Relaxed point defects in Sn4SF6 (R3)

Each is one defect in a periodic cell, named by the atoms that it adds and removes. Nearby atoms may have rearranged, and its site needn't be the most stable one. Unless it was free, the lattice is the bulk crystal's, which may come from another functional.

One interstitial Cu atom (CuF36S6Sn24, charge +1), loosely relaxed in r2SCAN+rVV10:
67
Lattice="0 10.0045 3.1825 -8.6642 5.0023 -3.1825 -8.6642 0 9.5475" pbc="T T T"
F -8.115 6.611 -1.884
F -5.504 5.326 -0.774
Sn -6.465 3.675 0.029
Sn -8.602 7.585 0.014
Sn -2.222 3.806 0.079
Sn -6.561 11.304 0.114
S -8.63 5.024 0.765
F -3.229 6.28 1.312
F -3.792 9.076 1.343
F -7.537 13.755 1.305
F -11.897 6.238 1.385
F -5.985 7.182 1.397
F -9.951 7.957 2.343
F -1.841 2.578 2.359
F -5.463 4.66 2.399
F -1.178 7.807 2.384
F -6.16 10.076 2.402
F -9.994 12.106 2.45
Cu -8.678 5.007 3.004
Sn -4.357 2.494 3.161
Sn -2.187 6.187 3.219
Sn -8.656 10.022 3.181
Sn -6.396 6.251 3.33
Sn -10.87 6.361 3.28
Sn -12.882 10.037 3.261
Sn -4.269 10.012 3.268
Sn -10.881 13.778 3.305
S -12.948 7.504 4.123
S -4.346 7.497 4.142
F -6.038 2.2 4.524
F -12.37 4.115 4.472
F -3.774 4.071 4.523
F -7.555 8.668 4.514
F -1.66 9.622 4.52
F -10.273 9.632 4.57
F -8.064 11.591 4.589
F -9.833 2.77 5.549
F -14.812 5.032 5.51
F -6.111 5.122 5.534
F -14.174 10.313 5.529
F -10.528 12.399 5.511
F -10.043 7.115 5.647
F -5.521 10.295 5.558
Sn -8.695 5.021 6.296
Sn -13.04 12.522 6.321
Sn -12.923 5.007 6.408
Sn -15.205 8.712 6.398
Sn -6.508 8.694 6.449
Sn -6.549 1.294 6.498
Sn -10.894 8.813 6.532
Sn -8.701 12.429 6.487
S -8.632 10.053 7.323
F -7.549 3.758 7.634
F -10.323 4.648 7.661
F -8.104 6.592 7.656
F -11.937 11.27 7.703
F -14.664 12.17 7.708
F -10.484 7.562 8.685
F -10.008 2.121 8.769
F -14.347 9.618 8.799
F -5.642 9.656 8.795
Sn -13.057 7.517 9.506
Sn -8.601 7.49 9.604
Sn -10.89 11.197 9.641
S -8.669 4.994 10.43
S -13.015 12.515 10.465
Sn -8.696 10 12.677

One interstitial Cu atom (CuF36S6Sn24, charge +3), relaxed in r2SCAN+rVV10:
67
Lattice="0 10.0045 3.1825 -8.6642 5.0023 -3.1825 -8.6642 0 9.5475" pbc="T T T"
F -8.313 6.491 -1.892
F -5.365 5.252 -0.888
Cu -9.861 4.925 -0.413
F -10.45 7.243 -0.391
Sn -2.162 3.626 -0.017
Sn -6.512 3.718 0.082
Sn -8.477 7.58 0.153
Sn -6.721 11.258 0.157
F -2.946 6.415 1.071
S -8.45 5.118 1.167
F -3.632 9.177 1.316
F -7.717 13.748 1.446
F -5.86 7.157 1.465
F -12.485 6.382 2.114
F -6.043 10.208 2.092
F -9.794 7.825 2.355
F -10.264 11.866 2.439
F -5.372 4.666 2.641
F -0.915 7.564 2.629
Sn -8.582 10.15 2.93
Sn -8.664 2.554 3.156
Sn -2.235 6.063 3.171
Sn -4.205 10.147 3.271
Sn -4.296 2.712 3.378
Sn -6.403 6.353 3.397
Sn -10.629 6.301 3.496
Sn -11.593 13.077 3.488
Sn -12.942 10.208 3.673
S -4.178 7.625 4.032
F -12.958 4.711 4.232
F -7.388 8.932 4.217
F -1.78 9.73 4.165
F -8.04 11.716 4.285
F -6.124 2.228 4.417
F -10.104 9.886 4.448
S -12.352 7.969 4.866
F -3.879 4.12 5.007
F -10.123 2.616 5.084
F -9.425 7.307 5.41
F -10.563 12.436 5.368
F -14.272 10.315 5.633
F -5.382 10.261 5.606
F -14.892 5.234 5.991
F -6.152 4.981 6.054
Sn -6.506 8.62 6.244
Sn -10.479 8.856 6.249
Sn -5.807 1.101 6.315
Sn -8.466 4.835 6.416
Sn -12.906 5.136 6.582
Sn -15.191 8.599 6.554
Sn -13.229 12.457 6.864
S -8.551 9.994 7.207
F -11.656 10.257 7.21
F -15.348 12.383 7.42
F -7.618 3.5 7.82
F -10.272 4.645 7.755
F -8.03 6.395 7.787
F -10.806 7.677 7.862
F -10.09 2 8.393
F -5.77 9.301 8.434
F -14.376 9.798 8.592
Sn -13.015 7.636 9.518
Sn -10.739 11.004 9.474
Sn -8.807 7.273 9.637
S -13.006 12.439 9.615
S -8.726 4.813 10.564
Sn -8.545 9.934 12.527

One interstitial Cu atom (CuF36S6Sn24, charge -1), loosely relaxed in r2SCAN+rVV10:
67
Lattice="0 10.0045 3.1825 -8.6642 5.0023 -3.1825 -8.6642 0 9.5475" pbc="T T T"
F -8.022 6.588 -1.956
F -5.587 5.398 -0.697
Cu -10.559 4.646 -0.11
Sn -8.526 7.57 -0.056
Sn -6.628 3.775 0.072
Sn -6.481 11.243 0.259
S -8.651 5.159 0.859
F -3.241 6.229 1.163
F -5.877 7.277 1.227
F -11.939 6.391 1.29
F -3.657 9.101 1.262
F -7.658 13.77 1.323
F -1.76 2.549 2.223
F -10.306 11.659 2.195
F -1.048 7.733 2.288
F -6.07 9.968 2.335
F -5.778 4.736 2.521
F -9.867 7.694 2.493
Sn -10.733 5.863 3.013
Sn -2.09 6.076 3.112
Sn -8.757 9.9 3.071
Sn -4.407 2.726 3.182
Sn -6.577 6.534 3.227
Sn -4.129 10.118 3.154
Sn -12.057 12.704 3.161
Sn -13.152 9.891 3.338
S -4.19 7.542 3.847
F -1.631 9.845 4.155
S -12.705 6.923 4.393
F -8.378 11.582 4.365
F -3.678 4.339 4.531
F -10.374 9.613 4.454
F -7.512 8.896 4.584
F -12.234 3.835 4.749
F -5.789 2.585 4.843
F -6.178 5.61 5.378
F -9.777 2.68 5.467
F -14.697 4.887 5.637
F -9.794 7.081 5.672
F -14.024 10.364 5.863
F -5.905 10.874 5.853
F -10.612 12.238 5.858
Sn -8.558 5.093 6.187
Sn -12.785 5.046 6.446
Sn -15.134 8.684 6.444
Sn -10.827 8.721 6.427
Sn -8.634 12.417 6.399
Sn -6.429 8.97 6.496
Sn -12.958 12.406 6.476
Sn -6.374 1.376 6.632
S -8.637 9.937 7.316
F -7.242 3.94 7.554
F -10.113 4.686 7.616
F -7.894 6.606 7.571
F -11.998 11.039 7.811
F -14.616 12.143 7.869
F -9.811 2.183 8.681
F -10.348 7.491 8.675
F -5.655 9.793 8.65
F -14.405 9.545 8.806
Sn -12.961 7.51 9.381
Sn -10.788 3.816 9.552
Sn -8.456 7.486 9.554
Sn -10.759 11.118 9.643
S -8.555 4.986 10.347
S -12.887 12.318 10.6
Sn -8.579 10.003 12.53

One interstitial Cu atom (CuF36S6Sn24, charge -3), loosely relaxed in r2SCAN+rVV10:
67
Lattice="0 10.0045 3.1825 -8.6642 5.0023 -3.1825 -8.6642 0 9.5475" pbc="T T T"
F -8.035 7.23 -1.553
Cu -8.328 5.112 -1.471
Sn -6.553 3.408 -0.748
Sn -5.977 10.487 0.15
Sn -8.756 7.954 0.293
S -8.93 5.386 0.69
F -4.026 9.081 0.806
F -11.985 6.589 1.085
F -5.812 7.038 1.087
F -7.506 11.694 1.435
F -3.13 6.364 1.69
F -1.858 3.19 2.357
F -10.213 12.724 2.423
F -5.803 4.726 2.622
F -10.045 7.906 2.564
F -1.817 8.575 2.818
Sn -4.45 2.829 2.924
F -6.568 9.408 2.877
Sn -6.557 6.591 3.106
Sn -11.081 6.232 3.215
Sn -8.588 2.545 3.324
Sn -8.732 9.944 3.435
Sn -2.042 6.642 3.592
Sn -4.467 10.005 3.589
Sn -11.221 14.212 3.591
S -13.042 7.648 3.99
F -6.019 2.368 4.339
S -4.405 7.508 4.266
F -3.799 4.272 4.385
F -7.981 11.572 4.689
F -10.534 9.722 4.935
F -2.661 10.24 4.94
F -7.973 8.703 4.959
F -14.66 4.853 5.105
F -10.277 6.999 5.148
F -6.225 5.252 5.533
F -14.13 10.055 5.516
F -5.396 10.307 5.474
F -10.508 12.423 5.689
F -9.476 2.641 5.986
Sn -8.759 5.048 5.97
Sn -12.842 4.828 6.246
Sn -15.336 8.399 6.233
Sn -12.855 12.1 6.261
Sn -6.51 1.461 6.396
Sn -4.316 5.111 6.379
Sn -10.719 8.648 6.733
F -8.365 6.881 6.969
Sn -6.718 8.523 6.959
F -11.84 10.636 7.322
F -7.663 4.111 7.454
F -10.235 4.981 7.56
S -8.672 10.149 7.591
F -12.184 13.5 7.708
F -14.372 11.664 7.83
F -14.21 5.343 8.016
F -14.062 8.703 8.025
F -5.462 9.908 8.698
F -9.933 2.46 8.799
Sn -12.663 7.23 9.412
F -10.013 7.789 9.419
Sn -10.708 4.235 9.622
Sn -7.934 7.566 9.821
Sn -10.226 10.999 10.272
S -8.409 5.12 10.44
S -13.161 12.566 10.55
Sn -8.312 9.381 12.061

One interstitial Cu atom (CuF36S6Sn24, charge -2, atomic moments summing to 0.6 μB), loosely relaxed in r2SCAN+rVV10:
67
Lattice="0 10.0045 3.1825 -8.6642 5.0023 -3.1825 -8.6642 0 9.5475" pbc="T T T"
F -8 6.592 -1.961
F -5.528 5.388 -0.693
Sn -2.125 3.808 0.04
Sn -8.551 7.572 -0.046
Sn -6.585 3.785 0.082
Sn -6.471 11.258 0.278
S -8.591 5.179 0.856
F -3.231 6.243 1.046
F -5.872 7.305 1.188
F -3.639 9.102 1.215
F -12.045 6.339 1.251
F -7.58 13.792 1.309
F -10.03 11.426 1.976
F -1.762 2.52 2.204
F -9.954 7.669 2.325
F -0.973 7.655 2.327
F -6.007 9.958 2.356
F -5.77 4.771 2.475
Sn -10.802 5.854 2.926
Sn -2.041 5.979 3.117
Sn -8.682 9.843 3.112
Cu -10.404 14.43 3.089
Sn -4.481 2.679 3.175
Sn -6.538 6.571 3.222
Sn -4.061 10.054 3.152
Sn -13.104 9.962 3.31
S -4.115 7.494 3.791
F -1.564 9.775 4.182
S -12.678 6.956 4.374
F -10.341 9.569 4.438
F -8.397 11.566 4.365
F -3.702 4.316 4.509
F -12.285 3.861 4.703
F -7.379 8.853 4.713
F -5.836 2.628 4.845
F -6.165 5.634 5.339
F -9.854 2.805 5.538
F -14.699 4.962 5.653
F -9.804 7.119 5.749
F -14.082 10.397 5.852
F -10.7 12.264 5.884
F -5.926 10.824 6.016
Sn -8.611 5.095 6.184
Sn -3.583 7.803 6.342
Sn -12.764 5.069 6.415
Sn -15.144 8.689 6.415
Sn -10.881 8.772 6.439
Sn -8.704 12.428 6.38
Sn -13.015 12.424 6.454
Sn -6.331 1.439 6.668
Sn -6.432 8.889 6.674
S -8.804 10.068 7.376
F -7.292 3.915 7.536
F -10.134 4.693 7.638
F -7.937 6.519 7.617
F -12.08 11.085 7.838
F -14.675 12.189 7.886
F -10.356 7.544 8.648
F -9.79 2.182 8.733
F -14.419 9.581 8.782
F -5.584 9.828 8.767
Sn -12.961 7.512 9.333
Sn -8.465 7.492 9.55
Sn -10.773 11.16 9.619
S -8.553 4.99 10.349
S -12.915 12.382 10.611
Sn -8.551 10.008 12.531

One interstitial Cu atom (CuF36S6Sn24, atomic moments summing to 0.6 μB), loosely relaxed in r2SCAN+rVV10:
67
Lattice="0 10.0045 3.1825 -8.6642 5.0023 -3.1825 -8.6642 0 9.5475" pbc="T T T"
F -8.177 6.614 -1.866
F -5.52 5.348 -0.753
Sn -8.654 7.583 0.037
Sn -6.469 3.722 0.115
Sn -6.533 11.304 0.162
S -8.641 5.041 0.819
F -11.95 6.222 1.335
F -3.189 6.326 1.309
F -5.981 7.262 1.335
F -3.744 9.095 1.335
F -7.55 13.774 1.339
F -5.54 4.733 2.319
F -9.971 7.892 2.335
F -1.916 2.572 2.436
F -6.106 10.093 2.417
F -1.109 7.82 2.487
F -9.929 12.079 2.521
Sn -4.352 2.484 3.146
Cu -8.679 5.011 3.094
Sn -2.168 6.183 3.212
Sn -8.661 10.012 3.162
Sn -0.04 9.959 3.161
Sn -10.931 6.311 3.302
Sn -6.435 6.345 3.307
Sn -12.948 10.014 3.277
Sn -4.217 10.013 3.301
Sn -10.864 13.737 3.358
S -13.08 7.533 4.123
S -4.23 7.512 4.127
F -6.026 2.112 4.532
F -12.374 4.089 4.52
F -3.838 4.06 4.515
F -7.566 8.662 4.529
F -10.269 9.636 4.54
F -8.044 11.55 4.544
F -1.638 9.619 4.59
F -14.862 4.976 5.51
F -6.169 5.151 5.545
F -14.236 10.321 5.488
F -5.484 10.267 5.482
F -9.772 2.773 5.567
F -10.087 7.103 5.599
F -10.465 12.432 5.558
Sn -8.702 5.022 6.17
Sn -15.25 8.686 6.314
Sn -12.97 5.029 6.425
Sn -6.473 8.66 6.423
Sn -13.001 12.507 6.354
Sn -6.596 1.248 6.497
Sn -10.867 8.816 6.534
Sn -8.595 12.417 6.506
S -8.619 9.929 7.309
F -7.572 3.706 7.583
F -10.442 4.691 7.582
F -8.047 6.659 7.582
F -11.891 11.273 7.739
F -14.619 12.119 7.729
F -10.451 7.551 8.642
F -10.007 2.208 8.669
F -14.318 9.599 8.904
F -5.641 9.591 8.858
Sn -10.891 3.887 9.544
Sn -8.548 7.496 9.514
Sn -13.044 7.576 9.486
Sn -10.845 11.231 9.699
S -8.68 5.011 10.373
S -13 12.537 10.485

One interstitial Cu atom (CuF36S6Sn24, charge +2, atomic moments summing to 0.9 μB), loosely relaxed in r2SCAN+rVV10:
67
Lattice="0 10.0045 3.1825 -8.6642 5.0023 -3.1825 -8.6642 0 9.5475" pbc="T T T"
F -8.092 6.53 -1.727
F -5.518 5.332 -0.678
Sn -2.207 3.806 0.008
Sn -8.65 14.981 0.048
Sn -6.445 3.673 0.14
Sn -8.667 7.598 0.066
Sn -6.545 11.271 0.09
S -8.651 5.023 1.066
F -3.278 6.249 1.3
F -3.837 9.107 1.298
F -11.89 6.251 1.35
F -6.027 7.222 1.4
F -7.551 13.738 1.449
F -1.846 2.641 2.239
F -1.14 7.785 2.179
F -5.515 4.693 2.432
F -9.971 7.933 2.368
F -6.133 10.102 2.438
F -9.977 12.045 2.578
Sn -2.147 6.209 3.129
Sn -4.388 2.517 3.162
Sn -8.643 10.015 3.195
Sn -12.885 10.068 3.238
Sn -4.227 10.056 3.244
Sn -10.951 6.363 3.269
Cu -8.667 5.029 3.374
Sn -6.361 6.332 3.352
Sn -10.889 13.714 3.399
S -12.978 7.526 4.114
S -4.3 7.527 4.118
F -6.065 2.197 4.535
F -12.369 4.131 4.514
F -3.758 4.099 4.512
F -7.513 8.633 4.544
F -10.255 9.612 4.584
F -8.029 11.577 4.614
F -1.582 9.556 4.654
F -6.11 5.187 5.482
F -14.23 10.334 5.508
F -10.486 12.423 5.528
F -9.778 2.797 5.557
F -14.841 5.01 5.566
F -10.094 7.037 5.632
F -5.49 10.306 5.551
Sn -8.741 5.03 6.117
Sn -15.271 8.711 6.286
Sn -13.041 12.531 6.357
Sn -6.578 1.276 6.523
Sn -12.948 4.989 6.455
Sn -6.453 8.705 6.464
Sn -10.901 8.784 6.527
Sn -8.665 12.373 6.5
S -8.617 10.033 7.333
F -7.613 3.85 7.391
F -10.262 4.678 7.447
F -8.151 6.525 7.413
F -11.906 11.272 7.716
F -14.672 12.201 7.724
F -10.498 7.526 8.645
F -14.436 9.59 8.629
F -9.916 2.15 8.748
F -5.607 9.676 8.835
Sn -13.093 7.508 9.483
Sn -8.589 7.467 9.49
Sn -10.854 11.204 9.654
S -8.684 5.001 10.334
S -13.01 12.483 10.472

One interstitial C atom (CF36S6Sn24, charge +2), loosely relaxed in r2SCAN+rVV10:
67
Lattice="0 10.0045 3.1825 -8.6642 5.0023 -3.1825 -8.6642 0 9.5475" pbc="T T T"
Sn -8.736 4.993 -2.948
F -8.141 6.684 -1.616
F -5.39 5.387 -0.848
Sn -5.925 3.531 -0.177
Sn -8.769 8.08 -0.12
Sn -6.669 11.265 0.161
S -8.179 5.217 1.069
F -11.861 6.148 1.083
F -3.727 9.273 1.25
F -3.07 6.477 1.265
F -5.881 7.322 1.344
F -7.51 13.752 1.557
C -9.354 4.317 1.666
F -10.244 14.627 1.81
F -1.963 2.809 2.2
F -9.836 7.609 2.296
F -6.079 10.212 2.425
F -5.301 4.795 2.516
F -10.12 11.965 2.547
F -1.026 7.872 2.593
Sn -10.947 6.034 2.978
Sn -4.428 2.624 3.057
Sn -8.648 9.945 3.081
Sn -2.16 6.239 3.214
Sn -12.811 9.918 3.235
Sn -6.376 6.404 3.297
Sn -4.168 10.119 3.27
Sn -11.192 13.517 3.409
S -12.953 7.353 3.952
S -4.183 7.629 4.082
F -6.15 2.363 4.422
F -12.572 4.05 4.4
F -10.238 9.444 4.418
F -8.151 11.539 4.429
F -3.619 3.992 4.517
F -7.52 8.741 4.452
F -10.005 2.791 5.168
F -5.479 10.317 5.416
F -6.008 5.143 5.494
F -14.93 5.093 5.617
F -9.902 6.971 5.635
F -14.08 10.163 5.619
F -10.815 11.953 5.58
Sn -8.574 5.037 6.167
Sn -6.603 1.311 6.289
Sn -12.96 5.121 6.252
Sn -15.188 8.538 6.307
Sn -13.187 12.323 6.335
Sn -8.932 12.405 6.264
Sn -10.844 8.671 6.41
Sn -6.44 8.747 6.397
S -8.643 10.03 7.24
F -10.203 4.592 7.502
F -7.453 3.698 7.56
F -7.96 6.471 7.655
F -14.855 12.023 7.713
F -12.199 11.126 7.814
F -10.405 7.457 8.493
F -5.64 9.772 8.455
F -10.055 2.181 8.779
F -14.564 9.5 8.898
Sn -10.902 3.931 9.467
Sn -8.576 7.448 9.5
Sn -13.011 7.659 9.465
Sn -10.901 11.294 9.575
S -8.634 4.891 10.372
S -13.149 12.609 10.401

One interstitial C atom (CF36S6Sn24), relaxed in r2SCAN+rVV10:
67
Lattice="0 10.0045 3.1825 -8.6642 5.0023 -3.1825 -8.6642 0 9.5475" pbc="T T T"
F -8.083 6.652 -1.855
F -5.452 5.316 -0.663
Sn -8.587 7.779 -0.031
Sn -6.556 3.701 0.075
Sn -4.46 7.391 0.094
Sn -2.204 3.815 0.152
S -8.808 5.156 0.785
F -11.763 6.353 1.243
F -7.622 13.912 1.35
F -3.854 9.087 1.387
F -3.417 6.204 1.524
F -6.172 7.013 1.507
F -1.837 2.673 2.332
F -9.979 8.178 2.295
F -1.206 7.938 2.435
F -6.208 10.12 2.378
F -9.966 12.269 2.445
F -6.181 4.375 2.464
C -8.889 5.249 2.567
Sn -4.407 2.467 3.048
Sn -10.634 6.44 3.09
Sn -11.17 13.848 3.051
Sn -12.908 9.873 3.225
Sn -4.292 10.123 3.225
Sn -8.625 10.311 3.239
Sn -2.163 6.316 3.338
Sn -8.719 2.991 3.356
Sn -6.918 6.164 3.393
S -12.749 7.261 4.024
S -4.088 7.729 4.263
F -12.233 4.001 4.353
F -3.945 4.11 4.365
F -5.87 2.095 4.52
F -7.57 8.903 4.499
F -1.621 9.85 4.488
F -8.139 11.932 4.628
F -10.248 9.877 4.67
F -9.848 7.126 5.036
F -14.687 4.923 5.404
F -14.126 10.104 5.422
F -10.586 12.741 5.644
F -10.005 2.794 5.733
F -5.492 10.244 5.718
F -6.218 4.596 5.912
Sn -12.882 12.429 6.173
Sn -12.789 4.892 6.274
Sn -6.447 1.159 6.387
Sn -8.601 4.764 6.406
Sn -6.503 8.512 6.351
Sn -10.697 8.678 6.421
Sn -15.146 8.608 6.488
S -8.573 9.594 7.449
F -11.822 11.091 7.562
F -14.529 12.119 7.59
F -10.285 4.614 7.733
F -8.134 6.398 7.719
F -7.725 3.476 7.816
F -5.548 9.505 8.722
F -14.384 9.636 8.737
F -10.118 2.034 8.883
F -10.58 7.356 8.959
Sn -8.697 0.095 9.445
Sn -15.227 11.38 9.511
Sn -8.601 7.53 9.553
Sn -10.929 11.063 9.569
S -12.996 12.446 10.377
S -8.592 4.861 10.486

One interstitial C atom (CF36S6Sn24, charge -2), loosely relaxed in r2SCAN+rVV10:
67
Lattice="0 10.0045 3.1825 -8.6642 5.0023 -3.1825 -8.6642 0 9.5475" pbc="T T T"
Sn -8.378 5.02 -2.245
F -7.962 7.135 -1.45
F -5.831 5.03 -1.336
C -8.486 4.452 -0.054
Sn -6.543 3.42 0.072
Sn -6.29 11.035 0.061
Sn -8.785 8.176 0.202
F -6.028 7.275 1.12
F -3.961 9.08 1.055
S -8.734 5.749 1.155
F -3.378 6.196 1.231
F -7.313 12.855 1.173
F -12.001 6.268 1.252
F -9.992 12 1.961
F -5.918 4.668 2.237
F -1.253 7.759 2.156
F -1.877 2.787 2.293
F -10.088 7.969 2.604
F -6.262 9.877 2.639
Sn -6.687 6.421 3.038
Sn -4.458 2.464 3.072
Sn -10.938 6.142 3.15
Sn -2.235 6.177 3.157
Sn -4.233 9.933 3.233
Sn -12.984 9.98 3.21
Sn -10.557 13.638 3.222
Sn -8.656 9.953 3.271
Sn -8.536 2.489 3.444
S -4.308 7.48 4.003
S -13.045 7.504 4.059
F -3.94 4.092 4.405
F -6.03 2.091 4.496
F -12.291 3.945 4.49
F -2.025 9.773 4.544
F -8.123 11.586 4.597
F -7.673 8.689 4.708
F -10.342 9.827 4.676
F -14.696 4.883 5.296
F -14.208 10.219 5.441
F -5.459 10.246 5.547
F -9.717 2.722 5.593
F -6.234 5.134 5.601
F -10.016 7.202 5.638
F -10.482 12.509 5.898
Sn -8.679 5.178 6.189
Sn -15.264 8.587 6.237
Sn -12.934 4.915 6.419
Sn -12.839 12.374 6.365
Sn -6.455 8.672 6.549
Sn -6.549 1.181 6.608
Sn -10.858 8.861 6.553
S -8.59 10.01 7.361
F -7.673 3.834 7.483
F -10.302 4.791 7.588
F -8.119 6.68 7.599
F -14.566 12.078 7.749
F -11.824 11.137 7.804
F -14.206 9.342 8.28
F -9.878 2.238 8.641
F -10.487 7.626 8.839
F -5.58 9.615 8.805
Sn -13.024 7.444 9.304
Sn -10.852 3.857 9.536
Sn -8.6 7.589 9.748
Sn -10.648 11.159 9.82
S -8.623 5.051 10.312
S -12.831 12.428 10.422

One interstitial C atom (CF36S6Sn24, charge -1, atomic moments summing to 0.6 μB), loosely relaxed in r2SCAN+rVV10:
67
Lattice="0 10.0045 3.1825 -8.6642 5.0023 -3.1825 -8.6642 0 9.5475" pbc="T T T"
Sn -8.386 5.001 -2.262
F -7.958 7.105 -1.484
F -5.925 5.038 -1.315
Sn -6.555 3.442 0.029
C -8.567 4.46 0.014
Sn -8.739 8.224 0.136
Sn -6.283 11.024 0.056
S -8.786 5.754 1.142
F -6.017 7.318 1.116
F -3.93 9.085 1.064
F -3.339 6.22 1.249
F -7.352 12.883 1.182
F -12.002 6.251 1.251
F -10.015 11.952 2.041
F -5.85 4.694 2.107
F -1.223 7.763 2.217
F -1.859 2.771 2.332
F -10.093 7.972 2.562
F -6.214 9.948 2.644
Sn -6.595 6.41 3.014
Sn -4.44 2.437 3.071
Sn -10.958 6.175 3.179
Sn -2.213 6.163 3.158
Sn -4.195 9.932 3.239
Sn -12.997 9.989 3.185
Sn -8.636 9.929 3.262
Sn -10.649 13.562 3.276
Sn -8.533 2.477 3.438
S -13.066 7.513 4.049
S -4.32 7.46 4.003
F -3.964 4.086 4.376
F -6.024 2.072 4.481
F -12.327 3.967 4.513
F -1.987 9.68 4.589
F -10.327 9.824 4.642
F -8.124 11.598 4.564
F -7.632 8.643 4.677
F -14.756 4.907 5.347
F -14.207 10.248 5.433
F -5.427 10.215 5.534
F -9.723 2.734 5.586
F -6.244 5.164 5.56
F -10.032 7.212 5.624
F -10.475 12.51 5.88
Sn -8.689 5.17 6.202
Sn -15.235 8.602 6.223
Sn -12.952 4.92 6.41
Sn -12.862 12.384 6.377
Sn -6.448 8.658 6.546
Sn -10.852 8.887 6.525
Sn -6.564 1.184 6.576
S -8.583 10.005 7.34
F -7.65 3.831 7.482
F -10.313 4.764 7.607
F -8.144 6.675 7.627
F -11.835 11.168 7.833
F -14.579 12.087 7.76
F -14.171 9.369 8.311
F -9.863 2.21 8.687
F -5.586 9.603 8.811
F -10.5 7.646 8.857
Sn -12.981 7.458 9.304
Sn -10.837 3.842 9.546
Sn -8.598 7.576 9.739
Sn -10.668 11.172 9.806
S -8.615 5.031 10.329
S -12.867 12.443 10.465

One interstitial C atom (CF36S6Sn24, charge +1, atomic moments summing to 0.6 μB), loosely relaxed in r2SCAN+rVV10:
67
Lattice="0 10.0045 3.1825 -8.6642 5.0023 -3.1825 -8.6642 0 9.5475" pbc="T T T"
Sn -8.729 4.982 -3.008
F -8.09 6.603 -1.685
F -5.386 5.345 -0.785
Sn -6.144 3.602 -0.016
Sn -8.657 7.825 0.038
Sn -6.59 11.281 0.179
S -8.18 5.179 1.013
F -11.954 6.074 1.228
F -3.088 6.429 1.214
F -3.643 9.222 1.197
F -5.867 7.31 1.297
F -7.492 13.73 1.475
C -9.406 4.262 1.67
F -10.21 14.592 1.778
F -9.841 7.58 2.12
F -1.852 2.655 2.36
F -5.37 4.737 2.428
F -6.019 10.143 2.385
F -10.089 11.912 2.511
F -1.053 7.793 2.55
Sn -8.62 9.954 3.027
Sn -4.368 2.528 3.096
Sn -10.875 6.031 3.073
Sn -2.192 6.168 3.185
Sn -6.409 6.372 3.223
Sn -4.102 10.054 3.206
Sn -12.891 9.913 3.257
Sn -11.132 13.489 3.405
S -13.065 7.426 4.002
S -4.21 7.585 4.041
F -10.21 9.414 4.337
F -6.135 2.325 4.387
F -12.588 4.073 4.391
F -7.494 8.763 4.424
F -8.113 11.545 4.367
F -3.704 4 4.532
F -10.023 2.843 5.013
F -5.452 10.334 5.45
F -6.1 5.127 5.544
F -10.809 11.883 5.51
F -14.953 5.069 5.61
F -14.144 10.249 5.653
F -9.835 7.084 5.763
Sn -8.608 5.105 6.236
Sn -8.963 12.446 6.175
Sn -6.638 1.383 6.317
Sn -12.985 5.091 6.278
Sn -13.228 12.385 6.302
Sn -15.234 8.615 6.367
Sn -10.832 8.794 6.387
Sn -6.448 8.765 6.38
S -8.624 10.129 7.168
F -7.527 3.765 7.63
F -10.255 4.628 7.574
F -7.973 6.534 7.699
F -14.832 12.116 7.722
F -12.193 11.168 7.75
F -10.422 7.626 8.545
F -5.748 9.747 8.554
F -9.946 2.186 8.832
F -14.416 9.576 8.871
Sn -12.976 7.628 9.406
Sn -10.905 11.362 9.497
Sn -10.861 3.885 9.555
Sn -8.594 7.488 9.58
S -8.652 4.995 10.429
S -13.054 12.604 10.419

One interstitial C atom (CF36S6Sn24, charge +3, atomic moments summing to 0.6 μB), loosely relaxed in r2SCAN+rVV10:
67
Lattice="0 10.0045 3.1825 -8.6642 5.0023 -3.1825 -8.6642 0 9.5475" pbc="T T T"
Sn -8.806 4.943 -2.739
F -8.073 6.551 -1.417
F -5.432 5.19 -0.731
Sn -2.194 3.806 0.08
Sn -6.7 11.258 0.082
Sn -6.142 3.467 0.167
Sn -8.484 7.688 0.311
F -2.965 6.601 1.185
F -6.244 6.961 1.313
S -8.943 5.165 1.366
F -11.863 6.057 1.456
F -7.699 13.68 1.945
F -10.403 14.752 1.856
C -7.618 4.384 2.139
F -6.074 9.913 2.103
F -4.612 4.626 2.163
F -10.179 11.988 2.455
F -9.989 7.902 2.552
F -1.815 2.714 2.662
F -1.326 7.968 2.844
Sn -6.094 5.727 2.946
Sn -8.748 9.949 3.023
Sn -3.994 2.276 3.1
Sn -8.163 2.44 3.096
Sn -2.199 6.147 3.226
Sn -4.338 9.907 3.223
Sn -10.9 6.254 3.484
Sn -11.002 13.516 3.614
S -4.541 7.307 3.932
F -6.292 2.23 3.979
S -13.179 7.446 4.094
F -7.735 8.491 4.345
F -10.448 9.926 4.348
F -7.901 11.555 4.37
F -3.787 3.855 4.534
F -12.429 4.008 4.664
F -8.869 3.143 4.894
F -6.28 4.955 4.97
F -5.594 10.108 5.05
F -14.838 5.072 5.543
F -10.153 7.41 5.484
F -10.104 12.581 5.563
F -14.173 10.367 5.708
Sn -6.635 8.602 6.185
Sn -8.696 5.092 6.251
Sn -10.94 9.138 6.321
Sn -4.471 4.851 6.356
Sn -15.254 8.75 6.406
Sn -13.17 12.554 6.396
Sn -12.958 5.018 6.518
Sn -6.737 1.102 6.755
S -8.589 10.14 7.098
F -7.396 3.956 7.467
F -10.258 4.179 7.498
F -8.131 6.853 7.716
F -14.833 12.257 7.683
F -12.047 11.28 7.867
F -10.665 7.679 8.491
F -14.462 9.659 8.654
F -5.767 9.504 9.032
F -10.026 1.959 9.191
Sn -12.82 7.636 9.299
Sn -8.765 7.599 9.586
Sn -11.013 11.342 9.72
S -8.728 5.089 10.333
F -12.086 9.43 10.33
S -13.196 12.522 10.535
